Relaxed structures: Cu2GeSSe2

In Cu2GeSSe2, every Cu atom was replaced by Li, Ag or Au. Each began in the structure of Cu2GeSSe2, and the atoms and the lattice relaxed within its symmetry.

Cu2GeSSe2 (Imm2), relaxed in r2SCAN:
{"group": "Imm2", "cell": {"a": 3.915, "b": 11.572, "c": 5.416}, "sites": [["Cu", "4d", 0, 0.3425, 0.9999], ["Ge", "2a", 0, 0, 0.9965], ["S", "2b", 0, 0.5, 0.7518], ["Se", "4d", 0, 0.1695, 0.7516]]}

Cu2GeSSe2 (Imm2), relaxed in HSEsol:
{"group": "Imm2", "cell": {"a": 3.813, "b": 11.506, "c": 5.45}, "sites": [["Cu", "4d", 0, 0.3442, 0.9995], ["Ge", "2a", 0, 0, 0.9891], ["S", "2b", 0, 0.5, 0.7464], ["Se", "4d", 0, 0.1691, 0.7584]]}

Cu2GeSSe2 (Imm2), relaxed in HSE06:
{"group": "Imm2", "cell": {"a": 3.855, "b": 11.645, "c": 5.53}, "sites": [["Cu", "4d", 0, 0.3445, 0.0001], ["Ge", "2a", 0, 0, 0.0119], ["S", "2b", 0, 0.5, 0.2566], ["Se", "4d", 0, 0.1683, 0.24]]}

Li2GeSSe2 (Imm2), relaxed in PBEsol:
{"group": "Imm2", "cell": {"a": 3.781, "b": 11.886, "c": 5.833}, "sites": [["Ge", "2a", 0, 0, 0.0204], ["Li", "4d", 0, 0.3442, 0.9992], ["S", "2b", 0, 0.5, 0.275], ["Se", "4d", 0, 0.1646, 0.2275]]}

Li2GeSSe2 (Imm2), relaxed in HSEsol:
{"group": "Imm2", "cell": {"a": 3.748, "b": 11.871, "c": 5.826}, "sites": [["Ge", "2a", 0, 0, 0.02], ["Li", "4d", 0, 0.3432, 0.9997], ["S", "2b", 0, 0.5, 0.2772], ["Se", "4d", 0, 0.1632, 0.2261]]}

Li2GeSSe2 (Imm2), relaxed in HSE06:
{"group": "Imm2", "cell": {"a": 3.789, "b": 12.002, "c": 5.868}, "sites": [["Ge", "2a", 0, 0, 0.0203], ["Li", "4d", 0, 0.3429, 0.9992], ["S", "2b", 0, 0.5, 0.2782], ["Se", "4d", 0, 0.1625, 0.2259]]}

Ag2GeSSe2 (Imm2), relaxed in PBEsol:
{"group": "Imm2", "cell": {"a": 3.972, "b": 12.014, "c": 5.956}, "sites": [["Ag", "4d", 0, 0.353, 0.998], ["Ge", "2a", 0, 0, 0.0136], ["S", "2b", 0, 0.5, 0.2885], ["Se", "4d", 0, 0.165, 0.2253]]}

Ag2GeSSe2 (Imm2), relaxed in HSEsol:
{"group": "Imm2", "cell": {"a": 3.83, "b": 12.05, "c": 6.113}, "sites": [["Ag", "4d", 0, 0.3542, 0.0027], ["Ge", "2a", 0, 0, 0.0212], ["S", "2b", 0, 0.5, 0.2921], ["Se", "4d", 0, 0.163, 0.215]]}

Ag2GeSSe2 (Imm2), relaxed in HSE06:
{"group": "Imm2", "cell": {"a": 3.876, "b": 12.252, "c": 6.208}, "sites": [["Ag", "4d", 0, 0.3532, 0.9968], ["Ge", "2a", 0, 0, 0.9787], ["S", "2b", 0, 0.5, 0.7057], ["Se", "4d", 0, 0.1612, 0.7866]]}

Au2GeSSe2 (Imm2), unstable to distortion according to a learned potential, relaxed in PBEsol:
{"group": "Imm2", "cell": {"a": 4.125, "b": 11.889, "c": 5.732}, "sites": [["Au", "4d", 0, 0.3678, 0.0208], ["Ge", "2a", 0, 0, 0.986], ["S", "2b", 0, 0.5, 0.6983], ["Se", "4d", 0, 0.1711, 0.7627]]}

Au2GeSSe2 (Imm2), unstable to distortion according to a learned potential, relaxed in HSEsol:
{"group": "Imm2", "cell": {"a": 3.948, "b": 12.111, "c": 5.816}, "sites": [["Au", "4d", 0, 0.3683, 0.9902], ["Ge", "2a", 0, 0, 0.0278], ["S", "2b", 0, 0.5, 0.2959], ["Se", "4d", 0, 0.1682, 0.2224]]}

Au2GeSSe2 (Imm2), unstable to distortion according to a learned potential, relaxed in HSE06:
{"group": "Imm2", "cell": {"a": 3.981, "b": 12.38, "c": 5.879}, "sites": [["Au", "4d", 0, 0.3717, 0.989], ["Ge", "2a", 0, 0, 0.0308], ["S", "2b", 0, 0.5, 0.298], ["Se", "4d", 0, 0.1661, 0.2209]]}
